Relaxed point defects in La4Cu4O4SeS3 (P4mm)

Each is one defect in a periodic cell, named by the atoms that it adds and removes. Nearby atoms may have rearranged, and its site needn't be the most stable one. Unless it was free, the lattice is the bulk crystal's, which may come from another functional.

One interstitial O atom (Cu16La16O17S12Se4, charge -2), loosely relaxed in r2SCAN:
65
Lattice="-11.3236 0 0 0 -11.3236 0 -5.6618 -5.6618 8.5961" pbc="T T T"
La -2.846 -2.788 0.059
O -9.938 -7.078 1.124
O -9.936 -4.254 1.15
O -9.933 -9.875 1.171
O -7.05 -9.876 1.201
O -4.235 -9.858 1.196
O -1.429 -9.863 1.176
O -7.058 -7.093 1.171
O -4.251 -7.053 1.248
O -1.418 -7.039 1.194
O -7.073 -4.244 1.19
O -9.917 -1.418 1.24
O -7.065 -1.414 1.239
O -1.396 -4.2 1.299
O -4.265 -1.368 1.299
O -1.398 -1.377 1.281
O -4.284 -4.185 1.351
La -11.336 -8.471 2.429
La -8.511 -5.711 2.417
La -8.498 -11.319 2.518
La -2.828 -11.257 2.503
La -5.66 -8.48 2.491
La -2.832 -5.637 2.487
La -11.282 -2.835 2.514
La -5.724 -2.813 2.543
S -8.535 -3.335 3.944
S -8.485 -8.43 4.106
S -2.788 -8.405 4.106
Se -11.344 -5.693 4.149
Se -11.433 -11.232 4.168
Se -5.45 -11.128 4.206
Se -5.631 -5.68 4.18
S -2.815 -2.829 4.156
O -8.297 -11.979 4.661
Cu -7.645 -10.147 5.385
Cu -9.803 -12.917 5.549
Cu -4.2 -12.793 5.535
Cu -6.985 -13.015 5.584
Cu -12.826 -12.81 5.594
Cu -12.828 -9.76 5.625
Cu -9.809 -7.174 5.58
Cu -12.829 -7.082 5.591
Cu -4.125 -7.077 5.598
Cu -9.836 -4.261 5.623
Cu -7.175 -4.267 5.582
Cu -12.739 -4.161 5.592
Cu -4.16 -4.181 5.59
Cu -4.09 -9.697 5.658
Cu -7.123 -7.314 5.657
Cu -10.1 -9.877 5.796
S -5.666 -14.157 6.893
S -11.235 -14.1 6.857
S -14.118 -11.313 6.932
S -14.113 -5.59 6.943
S -11.374 -8.368 6.969
S -5.556 -8.386 6.973
S -8.483 -5.723 6.964
S -8.58 -11.027 7.303
La -14.146 -14.161 8.541
La -8.505 -14.097 8.546
La -5.704 -11.261 8.498
La -11.309 -16.974 8.588
La -11.302 -11.277 8.574
La -14.157 -8.475 8.584
La -5.666 -5.669 8.563

One interstitial O atom (Cu16La16O17S12Se4, charge -1, atomic moments summing to 0.9 μB), loosely relaxed in r2SCAN:
65
Lattice="-11.3236 0 0 0 -11.3236 0 -5.6618 -5.6618 8.5961" pbc="T T T"
La -2.859 -2.783 0.049
O -9.944 -9.855 1.156
O -7.056 -9.856 1.182
O -4.24 -9.852 1.207
O -1.433 -9.861 1.198
O -9.94 -7.065 1.15
O -7.074 -7.071 1.183
O -4.26 -7.041 1.244
O -1.43 -7.039 1.205
O -9.945 -4.246 1.17
O -7.093 -4.224 1.234
O -9.928 -1.406 1.227
O -7.072 -1.399 1.237
O -4.293 -4.177 1.341
O -1.417 -4.201 1.288
O -4.271 -1.362 1.306
O -1.412 -1.372 1.275
La -8.512 -11.282 2.44
La -11.34 -8.464 2.446
La -8.529 -5.695 2.431
La -2.823 -11.257 2.502
La -5.666 -8.462 2.484
La -2.845 -5.631 2.498
La -11.317 -2.828 2.495
La -5.716 -2.794 2.546
S -8.615 -3.287 4.038
S -8.504 -8.456 4.136
S -2.794 -8.42 4.124
Se -11.37 -5.71 4.149
Se -11.374 -11.268 4.201
Se -5.453 -11.132 4.217
Se -5.666 -5.671 4.183
S -2.825 -2.827 4.162
O -8.205 -11.992 4.634
Cu -9.722 -12.997 5.308
Cu -7.516 -10.21 5.338
Cu -6.864 -12.957 5.601
Cu -12.833 -12.809 5.602
Cu -4.17 -12.81 5.571
Cu -12.805 -9.778 5.631
Cu -7.126 -7.321 5.647
Cu -9.814 -7.169 5.594
Cu -12.844 -7.103 5.615
Cu -4.166 -7.077 5.595
Cu -12.738 -4.158 5.596
Cu -7.168 -4.24 5.589
Cu -4.156 -4.201 5.59
Cu -4.088 -9.693 5.663
Cu -9.878 -4.385 5.657
Cu -10.041 -9.856 5.791
S -11.204 -14.089 6.819
S -5.661 -14.18 6.921
S -14.126 -11.309 6.94
S -14.119 -5.594 6.944
S -11.37 -8.384 6.976
S -5.587 -8.402 6.974
S -8.476 -5.726 6.983
S -8.584 -11.046 7.255
La -14.154 -14.132 8.531
La -5.711 -11.261 8.515
La -5.683 -5.662 8.549
La -11.306 -16.967 8.579
La -8.51 -14.098 8.557
La -11.317 -11.259 8.582
La -14.166 -8.473 8.583

One interstitial S atom (Cu16La16O16S13Se4, charge -2), loosely relaxed in r2SCAN:
65
Lattice="-11.3236 0 0 0 -11.3236 0 -5.6618 -5.6618 8.5961" pbc="T T T"
La -8.491 -8.485 0.011
La -2.826 -8.495 0.035
La -8.497 -2.823 0.033
La -2.83 -2.821 0.166
O -9.967 -9.965 1.074
O -7.009 -9.971 1.067
O -9.979 -7.002 1.054
O -7.011 -7.009 1.058
O -4.246 -9.915 1.279
O -1.406 -9.908 1.301
O -4.251 -7.071 1.285
O -1.412 -7.063 1.289
O -4.266 -4.261 1.329
O -1.403 -4.257 1.335
O -9.924 -4.24 1.283
O -7.072 -4.245 1.283
O -9.909 -1.401 1.305
O -7.072 -1.406 1.282
O -4.267 -1.391 1.33
O -1.394 -1.392 1.343
La -5.718 -8.491 2.446
La -8.491 -5.7 2.437
La -8.485 -11.257 2.461
La -2.832 -11.28 2.546
La -11.273 -8.481 2.454
La -2.84 -5.694 2.542
La -5.704 -2.829 2.54
La -11.29 -2.824 2.55
S -8.505 -8.461 3.15
S -2.843 -8.488 4.13
S -8.494 -2.835 4.13
S -2.83 -2.839 4.133
Se -11.319 -11.317 4.18
Se -5.652 -11.325 4.152
Se -5.668 -5.663 4.161
Se -11.328 -5.65 4.195
Cu -9.878 -7.009 5.37
Cu -12.814 -12.823 5.62
Cu -9.848 -12.812 5.617
Cu -7.151 -12.84 5.625
Cu -4.157 -12.832 5.597
Cu -12.891 -9.825 5.609
Cu -12.789 -7.164 5.626
Cu -4.156 -7.13 5.607
Cu -9.787 -4.2 5.642
Cu -4.171 -4.187 5.622
Cu -12.843 -4.143 5.629
Cu -7.134 -4.147 5.611
Cu -6.965 -10.188 5.703
Cu -10.212 -9.916 5.725
Cu -4.212 -9.846 5.652
Cu -6.94 -6.848 5.793
S -8.44 -8.551 6.026
S -11.318 -14.171 6.895
S -5.631 -14.152 6.901
S -14.16 -11.351 6.899
S -14.141 -5.656 6.905
S -8.494 -11.598 7.083
S -11.599 -8.515 7.104
S -5.408 -8.46 7.078
S -8.441 -5.415 7.107
La -11.288 -5.692 8.547
La -11.294 -11.293 8.555
La -5.697 -11.287 8.559
La -5.683 -5.687 8.569

One interstitial S atom (Cu16La16O16S13Se4, charge -1, atomic moments summing to 0.7 μB), loosely relaxed in r2SCAN:
65
Lattice="-11.3236 0 0 0 -11.3236 0 -5.6618 -5.6618 8.5961" pbc="T T T"
La -2.832 -8.496 0.027
La -8.487 -2.828 0.027
La -2.83 -2.828 0.029
O -9.941 -9.939 1.121
O -7.044 -9.939 1.12
O -9.943 -7.04 1.113
O -7.043 -7.042 1.122
O -4.25 -9.911 1.279
O -1.413 -9.912 1.274
O -4.253 -7.072 1.277
O -1.413 -7.069 1.268
O -9.913 -4.246 1.267
O -7.07 -4.246 1.273
O -4.245 -4.248 1.276
O -1.416 -4.245 1.27
O -9.909 -1.405 1.275
O -7.072 -1.409 1.279
O -4.246 -1.414 1.278
O -1.413 -1.413 1.275
La -8.492 -11.298 2.473
La -2.831 -11.31 2.51
La -11.313 -8.483 2.468
La -5.683 -8.491 2.474
La -8.499 -5.669 2.467
La -2.827 -5.67 2.509
La -11.314 -2.831 2.502
La -5.673 -2.829 2.51
S -8.501 -8.482 3.252
S -2.825 -8.487 4.129
S -8.497 -2.829 4.124
S -2.828 -2.832 4.125
Se -11.319 -11.315 4.168
Se -5.668 -11.315 4.172
Se -11.324 -5.66 4.172
Se -5.671 -5.662 4.169
Cu -12.818 -12.828 5.608
Cu -9.836 -12.822 5.604
Cu -7.159 -12.826 5.617
Cu -4.159 -12.826 5.588
Cu -12.827 -9.819 5.596
Cu -4.159 -9.832 5.62
S -8.48 -8.507 5.643
Cu -4.156 -7.153 5.597
Cu -12.814 -7.146 5.631
Cu -12.829 -4.157 5.596
Cu -9.829 -4.16 5.615
Cu -7.165 -4.156 5.595
Cu -4.162 -4.167 5.607
Cu -10.117 -10.113 5.874
Cu -6.869 -10.116 5.868
Cu -10.108 -6.877 5.859
Cu -6.872 -6.871 5.872
S -11.324 -14.158 6.904
S -5.654 -14.16 6.897
S -14.146 -11.333 6.897
S -14.154 -5.658 6.905
S -8.495 -11.519 7.065
S -11.498 -8.497 7.067
S -5.467 -8.488 7.062
S -8.492 -5.482 7.063
La -14.154 -14.151 8.565
La -11.316 -11.314 8.583
La -5.668 -11.315 8.58
La -11.311 -5.671 8.588
La -5.67 -5.668 8.584

One interstitial Se atom (Cu16La16O16S12Se5, charge -2), loosely relaxed in r2SCAN:
65
Lattice="-11.3236 0 0 0 -11.3236 0 -5.6618 -5.6618 8.5961" pbc="T T T"
La -5.619 -11.323 0.019
La -8.471 -8.469 0.01
La -2.824 -8.531 0.058
La -8.482 -2.761 0.052
La -2.816 -2.776 0.185
O -9.978 -6.962 0.982
O -6.974 -6.971 1.021
O -9.95 -9.949 1.083
O -6.999 -9.94 1.111
O -9.917 -4.208 1.245
O -7.042 -4.209 1.242
O -4.233 -9.899 1.334
O -1.393 -9.91 1.305
O -4.235 -7.057 1.27
O -1.401 -7.047 1.254
O -4.244 -4.242 1.304
O -1.389 -4.238 1.305
O -9.888 -1.372 1.35
O -7.063 -1.373 1.349
O -4.246 -1.373 1.372
O -1.37 -1.377 1.366
La -11.26 -8.432 2.415
La -8.483 -5.668 2.389
La -8.487 -11.216 2.5
La -5.705 -8.444 2.468
La -2.812 -5.675 2.517
La -5.679 -2.825 2.549
La -2.799 -11.273 2.582
La -11.278 -2.826 2.552
S -8.506 -8.378 3.064
S -2.816 -8.415 4.099
Se -5.659 -5.653 4.132
S -8.506 -2.913 4.104
S -2.796 -2.849 4.137
Se -11.286 -11.308 4.227
Se -5.548 -11.309 4.17
Se -11.289 -5.666 4.153
Cu -10.506 -9.56 5.544
Cu -9.896 -12.907 5.593
Cu -4.156 -12.88 5.615
Cu -12.822 -12.84 5.621
Cu -7.188 -10.686 5.609
Cu -13.009 -9.729 5.606
Cu -12.819 -7.075 5.599
Cu -4.105 -7.09 5.588
Cu -7.174 -4.343 5.61
Cu -12.807 -4.186 5.614
Cu -9.849 -4.212 5.643
Cu -4.141 -4.232 5.605
Cu -7.22 -13.144 5.667
Cu -4.293 -9.823 5.713
Cu -10.047 -6.928 5.79
Cu -6.799 -6.916 5.808
Se -8.344 -8.709 5.92
S -11.337 -14.195 6.924
S -5.615 -14.229 6.895
S -14.123 -11.311 6.877
S -14.119 -5.617 6.948
S -8.508 -11.763 7.084
S -11.582 -8.361 7.135
S -5.346 -8.354 7.105
S -8.517 -5.516 7.095
La -11.262 -11.271 8.519
La -5.702 -11.26 8.513
La -16.977 -5.681 8.591

One interstitial Se atom (Cu16La16O16S12Se5, charge -1, atomic moments summing to 0.7 μB), loosely relaxed in r2SCAN:
65
Lattice="-11.3236 0 0 0 -11.3236 0 -5.6618 -5.6618 8.5961" pbc="T T T"
La -11.295 -11.326 0.012
La -5.639 -11.311 0.023
La -2.819 -8.517 0.038
La -8.487 -2.77 0.039
La -2.811 -2.809 0.065
O -9.92 -9.926 1.13
O -7.029 -9.92 1.138
O -9.94 -7.014 1.064
O -7.015 -7.013 1.071
O -9.911 -4.222 1.246
O -7.048 -4.22 1.234
O -4.229 -9.908 1.309
O -1.397 -9.916 1.293
O -4.239 -7.067 1.262
O -1.395 -7.067 1.267
O -4.236 -4.24 1.256
O -1.398 -4.241 1.265
O -9.889 -1.381 1.336
O -7.061 -1.383 1.327
O -4.225 -1.403 1.304
O -1.393 -1.406 1.303
La -11.293 -8.46 2.445
La -8.476 -5.645 2.413
La -8.479 -11.26 2.502
La -2.805 -11.31 2.546
La -5.675 -8.458 2.461
La -2.82 -5.661 2.493
La -11.303 -2.829 2.523
La -5.654 -2.829 2.517
S -8.5 -8.394 3.182
S -2.828 -8.427 4.12
Se -11.285 -5.665 4.144
Se -5.664 -5.654 4.136
S -8.5 -2.873 4.116
S -2.801 -2.859 4.134
Se -11.297 -11.327 4.219
Se -5.567 -11.323 4.154
Cu -9.863 -12.861 5.64
Cu -4.153 -12.883 5.599
Cu -12.824 -12.843 5.612
Cu -13.026 -9.769 5.596
Cu -10.515 -9.659 5.639
Se -8.362 -8.649 5.649
Cu -12.823 -7.084 5.599
Cu -4.129 -7.114 5.612
Cu -7.168 -4.267 5.599
Cu -12.791 -4.2 5.598
Cu -9.837 -4.183 5.63
Cu -4.147 -4.23 5.604
Cu -7.211 -13.055 5.664
Cu -7.068 -10.587 5.73
Cu -4.331 -9.828 5.712
Cu -10.111 -6.872 5.875
Cu -6.767 -6.837 5.923
S -11.331 -14.187 6.92
S -5.62 -14.206 6.902
S -14.143 -11.324 6.889
S -14.127 -5.625 6.942
S -8.488 -11.659 7.113
S -11.543 -8.36 7.134
S -5.411 -8.385 7.117
S -8.496 -5.525 7.071
La -11.287 -11.304 8.539
La -5.673 -11.305 8.545
La -14.135 -14.145 8.564

One interstitial La atom (Cu16La17O16S12Se4, charge +3), loosely relaxed in r2SCAN:
65
Lattice="-11.3236 0 0 0 -11.3236 0 -5.6618 -5.6618 8.5961" pbc="T T T"
La -2.829 -8.517 0.036
La -11.289 -5.663 0.03
La -5.686 -5.663 0.034
La -2.829 -2.817 0.043
O -9.926 -9.892 1.104
O -7.061 -9.891 1.114
O -9.928 -1.438 1.11
O -7.06 -1.445 1.127
O -4.249 -9.929 1.232
O -1.413 -9.929 1.227
O -9.884 -7.079 1.249
O -7.095 -7.079 1.244
O -4.249 -1.402 1.24
O -1.414 -1.396 1.232
O -4.266 -7.098 1.3
O -1.394 -7.097 1.301
O -9.886 -4.249 1.256
O -7.093 -4.25 1.255
O -4.266 -4.232 1.306
O -1.397 -4.232 1.305
La -8.501 -11.327 2.093
La -11.335 -8.493 2.405
La -5.65 -8.49 2.41
La -11.339 -2.833 2.41
La -5.649 -2.839 2.422
La -2.831 -11.325 2.461
La -8.49 -5.665 2.475
La -2.831 -5.668 2.505
S -2.829 -8.509 4.138
S -2.833 -2.804 4.128
Se -11.294 -11.321 4.213
Se -5.692 -11.32 4.211
Se -11.333 -5.657 4.156
Se -5.647 -5.653 4.187
S -8.491 -14.061 4.293
S -8.48 -8.53 4.295
La -8.482 -11.287 5.217
Cu -10.478 -13.386 5.304
Cu -6.509 -13.407 5.325
Cu -10.49 -9.22 5.301
Cu -6.451 -9.225 5.302
Cu -7.263 -4.387 5.51
Cu -12.898 -12.819 5.597
Cu -4.099 -12.779 5.562
Cu -12.882 -9.855 5.56
Cu -4.064 -9.903 5.578
Cu -4.244 -7.256 5.569
Cu -12.768 -7.192 5.583
Cu -9.813 -6.906 5.582
Cu -7.193 -6.928 5.571
Cu -12.832 -4.156 5.573
Cu -4.186 -4.136 5.6
Cu -9.881 -4.382 5.656
S -14.132 -11.329 6.938
S -14.159 -5.694 6.855
S -8.491 -5.655 7.028
S -11.399 -14.244 7.071
S -5.552 -14.206 7.094
S -5.576 -8.451 7.121
S -11.396 -8.435 7.101
S -8.49 -11.33 7.699
La -14.151 -14.109 8.506
La -14.15 -8.551 8.513
La -11.292 -5.675 8.502
La -5.693 -5.667 8.48

One interstitial La atom (Cu16La17O16S12Se4, charge +2, atomic moments summing to 0.6 μB), loosely relaxed in r2SCAN:
65
Lattice="-11.3236 0 0 0 -11.3236 0 -5.6618 -5.6618 8.5961" pbc="T T T"
La -2.824 -8.508 0.026
La -11.297 -5.67 0.029
La -5.673 -5.66 0.026
La -2.83 -2.828 0.038
O -9.918 -9.897 1.112
O -7.06 -9.893 1.12
O -9.922 -1.436 1.115
O -7.06 -1.441 1.131
O -4.243 -9.927 1.228
O -1.412 -9.93 1.221
O -9.88 -7.079 1.246
O -7.089 -7.076 1.24
O -9.885 -4.252 1.249
O -7.09 -4.252 1.25
O -4.246 -1.403 1.237
O -1.413 -1.398 1.227
O -4.27 -7.106 1.306
O -1.386 -7.108 1.311
O -4.274 -4.222 1.316
O -1.387 -4.224 1.312
La -8.494 -11.328 2.122
La -11.326 -8.496 2.42
La -5.652 -8.494 2.429
La -11.33 -2.833 2.427
La -5.655 -2.833 2.439
La -2.828 -11.326 2.472
La -8.489 -5.664 2.483
La -2.83 -5.665 2.49
S -2.829 -8.487 4.128
S -2.828 -2.822 4.12
Se -11.324 -11.324 4.198
Se -5.662 -11.313 4.198
Se -11.351 -5.669 4.152
Se -5.636 -5.64 4.188
S -8.508 -14.112 4.273
S -8.475 -8.496 4.263
Cu -10.439 -13.326 5.33
La -8.485 -11.298 5.271
Cu -10.449 -9.264 5.329
Cu -6.517 -9.274 5.326
Cu -6.561 -13.377 5.358
Cu -4.11 -12.792 5.545
Cu -12.882 -9.85 5.545
Cu -9.792 -6.926 5.543
Cu -7.29 -4.392 5.501
Cu -12.901 -12.824 5.582
Cu -4.088 -9.87 5.551
Cu -12.783 -7.185 5.585
Cu -4.23 -7.224 5.581
Cu -7.177 -6.943 5.563
Cu -9.91 -4.367 5.62
Cu -12.835 -4.166 5.588
Cu -4.159 -4.149 5.592
S -14.138 -11.323 6.926
S -14.153 -5.691 6.878
S -8.499 -5.661 7.021
S -11.408 -14.249 7.052
S -5.534 -14.212 7.076
S -11.407 -8.425 7.084
S -5.571 -8.437 7.094
S -8.486 -11.327 7.755
La -14.148 -14.109 8.507
La -14.146 -8.549 8.515
La -11.29 -5.674 8.5
La -5.689 -5.667 8.481

One interstitial Cu atom (Cu17La16O16S12Se4, charge +1), loosely relaxed in r2SCAN:
65
Lattice="-11.3236 0 0 0 -11.3236 0 -5.6618 -5.6618 8.5961" pbc="T T T"
O -9.931 -9.902 1.211
O -7.086 -9.905 1.228
O -4.265 -9.91 1.223
O -1.439 -9.909 1.205
O -9.934 -7.067 1.218
O -7.112 -7.072 1.248
O -4.274 -7.077 1.226
O -1.441 -7.072 1.196
O -9.939 -4.24 1.213
O -7.12 -4.238 1.236
O -4.279 -4.243 1.225
O -1.438 -4.236 1.2
O -9.936 -1.417 1.203
O -7.095 -1.416 1.214
O -4.269 -1.405 1.222
O -1.436 -1.406 1.207
La -8.537 -11.315 2.398
La -11.365 -8.481 2.448
La -5.662 -8.468 2.443
La -5.666 -2.842 2.432
La -2.83 -11.319 2.461
La -8.553 -5.662 2.455
La -2.842 -5.656 2.46
La -11.365 -2.827 2.455
S -2.85 -8.489 4.105
Se -11.352 -5.658 4.148
S -2.829 -2.825 4.112
Se -11.346 -11.305 4.158
Se -5.683 -11.331 4.219
S -8.521 -8.473 4.151
Se -5.662 -5.638 4.186
S -8.502 -2.801 4.199
Cu -6.647 -13.582 5.38
Cu -7.68 -11.47 5.404
Cu -6.772 -9.289 5.359
Cu -7.479 -4.507 5.393
Cu -7.306 -6.951 5.545
Cu -12.804 -12.784 5.593
Cu -9.886 -12.801 5.559
Cu -4.102 -12.834 5.567
Cu -9.752 -9.874 5.562
Cu -12.825 -9.827 5.583
Cu -4.131 -9.762 5.604
Cu -12.813 -7.17 5.596
Cu -9.938 -7.172 5.581
Cu -4.133 -7.106 5.563
Cu -12.837 -4.154 5.59
Cu -10.007 -4.16 5.597
Cu -4.169 -4.162 5.591
S -11.369 -14.135 6.932
S -14.178 -11.308 6.907
S -11.345 -8.512 6.91
S -14.129 -5.667 6.911
S -5.591 -8.416 6.989
S -8.607 -5.67 6.983
S -5.499 -14.188 7.085
S -8.754 -11.322 7.197
La -5.67 -11.321 8.55
La -11.364 -5.66 8.541
La -5.675 -5.657 8.53
La -14.15 -14.153 8.572
La -8.524 -14.157 8.565
La -11.402 -11.324 8.557
La -14.165 -8.486 8.559
La -8.526 -8.484 8.567

O in place of one La atom (Cu16La15O17S12Se4, charge -3), loosely relaxed in r2SCAN:
64
Lattice="-11.3236 0 0 0 -11.3236 0 -5.6618 -5.6618 8.5961" pbc="T T T"
O -9.809 -9.804 1.092
O -1.447 -9.836 1.102
O -9.837 -1.446 1.103
O -4.189 -9.881 1.185
O -4.215 -7.038 1.165
O -1.438 -7.011 1.168
O -9.879 -4.186 1.188
O -7.037 -4.213 1.166
O -4.224 -4.226 1.156
O -1.385 -4.192 1.201
O -7.014 -1.439 1.17
O -4.194 -1.386 1.2
O -1.37 -1.373 1.194
O -6.924 -10.015 1.347
O -6.958 -6.957 1.304
O -10.007 -6.92 1.339
O -10.562 -10.56 2.263
La -8.369 -11.301 2.444
La -2.776 -11.251 2.422
La -5.694 -8.453 2.4
La -11.298 -8.361 2.438
La -8.456 -5.69 2.4
La -2.828 -5.629 2.419
La -11.256 -2.776 2.428
La -5.631 -2.826 2.418
S -8.497 -8.489 4.112
S -2.805 -8.45 4.051
S -8.453 -2.813 4.056
S -2.839 -2.841 4.116
Se -5.606 -11.311 4.172
Se -11.321 -5.6 4.169
Se -5.64 -5.631 4.169
Se -11.459 -11.457 4.468
Cu -7.129 -9.806 5.549
Cu -9.829 -7.121 5.542
Cu -4.126 -7.131 5.544
Cu -9.733 -12.861 5.6
Cu -7.117 -12.801 5.58
Cu -4.168 -12.841 5.614
Cu -9.823 -9.826 5.593
Cu -4.148 -9.773 5.59
Cu -12.871 -9.737 5.591
Cu -12.793 -7.127 5.581
Cu -7.146 -7.145 5.557
Cu -12.838 -4.16 5.621
Cu -9.776 -4.149 5.591
Cu -7.146 -4.134 5.567
Cu -4.138 -4.145 5.64
Cu -12.959 -12.954 5.8
S -11.245 -14.2 6.926
S -5.691 -14.146 6.892
S -14.201 -11.25 6.924
S -8.438 -11.291 6.883
S -11.286 -8.452 6.886
S -5.652 -8.457 6.871
S -14.132 -5.697 6.892
S -8.464 -5.668 6.876
La -16.916 -16.917 8.534
La -11.341 -16.897 8.538
La -8.483 -14.109 8.512
La -11.383 -11.381 8.504
La -16.89 -11.343 8.539
La -14.105 -8.487 8.512
La -8.463 -8.464 8.547

O in place of one La atom (Cu16La15O17S12Se4, charge -5), loosely relaxed in r2SCAN:
64
Lattice="-11.3236 0 0 0 -11.3236 0 -5.6618 -5.6618 8.5961" pbc="T T T"
La -0.053 -5.596 0.008
La -2.841 -2.797 0.08
O -10.044 -9.779 1.035
O -7.001 -9.784 1.031
O -7.052 -7.049 1.1
O -7.06 -4.248 1.14
O -10.012 -1.48 1.059
O -7.02 -1.48 1.117
O -4.248 -9.853 1.186
O -1.469 -9.853 1.177
O -9.95 -7.061 1.15
O -4.268 -7.039 1.217
O -9.917 -4.236 1.178
O -1.426 -7.057 1.288
O -4.299 -4.177 1.33
O -4.274 -1.376 1.289
O -1.433 -1.366 1.279
O -1.387 -4.158 1.386
La -5.746 -8.519 2.408
La -8.486 -5.701 2.374
La -2.853 -11.253 2.488
La -11.294 -8.534 2.455
La -2.862 -5.62 2.487
La -11.176 -2.702 2.516
La -5.828 -2.741 2.519
S -8.582 -8.234 4.042
S -8.486 -3.454 3.962
Se -11.556 -11.175 4.133
S -2.871 -8.423 4.091
Se -11.425 -5.653 4.148
S -2.892 -2.794 4.143
Se -5.548 -11.197 4.152
Se -5.635 -5.715 4.174
Cu -8.861 -10.333 4.301
O -8.629 -12.124 4.551
Cu -9.949 -13.047 5.523
Cu -12.788 -12.779 5.527
Cu -12.862 -4.127 5.541
Cu -7.169 -12.843 5.586
Cu -4.148 -12.712 5.556
Cu -4.098 -9.837 5.614
Cu -12.822 -9.727 5.598
Cu -7.201 -7.259 5.626
Cu -4.159 -7.167 5.587
Cu -12.844 -7.116 5.578
Cu -9.9 -7.104 5.622
Cu -9.821 -4.351 5.6
Cu -7.112 -4.243 5.625
Cu -4.276 -4.1 5.576
Cu -6.996 -10.035 5.862
S -11.299 -14.143 6.844
S -5.756 -14.054 6.844
S -11.364 -8.403 6.907
S -5.651 -8.446 6.905
S -14.2 -5.592 6.872
S -14.159 -11.303 6.964
S -8.483 -5.709 6.997
S -8.402 -11.092 7.356
La -14.18 -14.204 8.532
La -11.279 -11.245 8.517
La -8.505 -14.081 8.562
La -14.153 -8.409 8.567
La -16.966 -5.651 8.574
La -11.389 -5.671 8.584

O in place of one La atom (Cu16La15O17S12Se4, charge -4, atomic moments summing to 0.9 μB), loosely relaxed in r2SCAN:
64
Lattice="-11.3236 0 0 0 -11.3236 0 -5.6618 -5.6618 8.5961" pbc="T T T"
La -0.019 -5.582 0.001
La -5.725 -0.012 0.003
La -2.802 -2.802 0.056
O -10.042 -9.756 1.046
O -6.993 -9.779 1.048
O -7.047 -7.04 1.135
O -9.993 -1.47 1.071
O -6.991 -1.492 1.142
O -4.235 -9.862 1.2
O -1.462 -9.848 1.195
O -9.921 -7.031 1.177
O -4.243 -7.04 1.201
O -7.037 -4.259 1.158
O -9.879 -4.223 1.23
O -1.413 -7.041 1.257
O -4.248 -4.2 1.29
O -4.236 -1.387 1.272
O -1.411 -1.365 1.299
O -1.361 -4.163 1.354
La -11.292 -8.499 2.444
La -5.727 -8.52 2.418
La -8.457 -5.685 2.412
La -2.851 -11.259 2.482
La -2.827 -5.623 2.479
La -5.748 -2.773 2.489
La -11.155 -2.683 2.52
S -2.874 -8.436 4.098
S -8.528 -8.29 4.109
Se -5.578 -5.737 4.15
S -8.315 -3.422 4.08
Se -5.644 -11.254 4.159
Se -11.565 -11.106 4.175
Se -11.369 -5.641 4.159
S -2.859 -2.787 4.152
Cu -9.137 -10.362 4.335
O -8.896 -12.18 4.381
Cu -7.38 -12.936 5.279
Cu -10.154 -12.957 5.544
Cu -4.139 -12.693 5.539
Cu -12.813 -12.766 5.575
Cu -4.147 -9.874 5.587
Cu -4.15 -7.175 5.594
Cu -12.827 -7.084 5.595
Cu -9.871 -7.119 5.642
Cu -9.807 -4.304 5.608
Cu -12.877 -4.156 5.552
Cu -4.286 -4.08 5.619
Cu -7.075 -9.921 5.739
Cu -12.871 -9.68 5.656
Cu -7.14 -7.209 5.653
Cu -7.011 -4.426 5.693
S -5.799 -13.997 6.775
S -11.314 -14.182 6.885
S -5.629 -8.468 6.917
S -11.361 -8.392 6.924
S -14.207 -5.592 6.881
S -14.149 -11.296 6.968
S -8.476 -5.718 7.022
S -8.381 -11.126 7.21
La -11.268 -11.254 8.521
La -16.948 -16.965 8.591
La -14.17 -14.193 8.553
La -8.488 -14.096 8.563
La -14.13 -8.401 8.586

O in place of one Cu atom (Cu15La16O17S12Se4, charge -1), loosely relaxed in r2SCAN:
64
Lattice="-11.3236 0 0 0 -11.3236 0 -5.6618 -5.6618 8.5961" pbc="T T T"
La -8.53 -2.849 0.026
O -4.237 -9.958 1.172
O -7.071 -9.946 1.189
O -1.393 -9.927 1.247
O -9.902 -7.112 1.241
O -7.069 -7.105 1.179
O -4.247 -7.1 1.197
O -7.086 -4.288 1.239
O -4.259 -4.262 1.166
O -1.416 -4.284 1.249
O -7.07 -1.44 1.228
O -4.237 -1.447 1.235
O -1.413 -1.449 1.204
O -9.896 -9.928 1.25
O -1.401 -7.113 1.27
O -9.926 -4.284 1.272
O -9.917 -1.438 1.272
La -5.666 -8.541 2.436
La -2.826 -11.358 2.466
La -8.476 -11.333 2.491
La -11.307 -8.524 2.529
La -8.476 -5.706 2.493
La -2.847 -5.684 2.459
La -11.356 -2.857 2.52
La -5.661 -2.856 2.466
Se -11.322 -11.403 4.147
S -8.425 -8.482 4.115
S -2.923 -8.531 4.076
Se -5.641 -5.662 4.129
S -8.47 -2.855 4.113
S -2.852 -2.858 4.125
Se -5.655 -11.345 4.162
Se -11.368 -5.736 4.28
Cu -12.864 -10 5.395
Cu -9.456 -6.855 5.39
Cu -7.321 -9.954 5.525
Cu -6.957 -7.288 5.546
Cu -12.795 -12.842 5.593
Cu -9.818 -12.808 5.588
Cu -7.167 -12.801 5.597
Cu -4.152 -12.808 5.596
Cu -4.198 -9.893 5.605
Cu -12.973 -7.224 5.56
Cu -4.249 -7.182 5.583
Cu -12.878 -4.176 5.606
Cu -9.751 -4.176 5.598
Cu -4.226 -4.171 5.606
Cu -7.017 -4.079 5.578
S -11.31 -14.208 6.895
S -5.607 -14.115 6.944
S -8.466 -11.386 6.947
S -14.139 -11.339 6.912
S -11.764 -8.629 6.898
S -14.226 -5.666 6.918
S -8.286 -5.543 6.916
S -5.628 -8.557 6.956
O -10.338 -7.756 7.024
La -11.324 -11.352 8.512
La -8.48 -8.515 8.516
La -11.287 -5.751 8.499
La -14.157 -14.199 8.567
La -8.464 -14.171 8.571
La -5.677 -11.367 8.585
La -16.966 -5.68 8.574
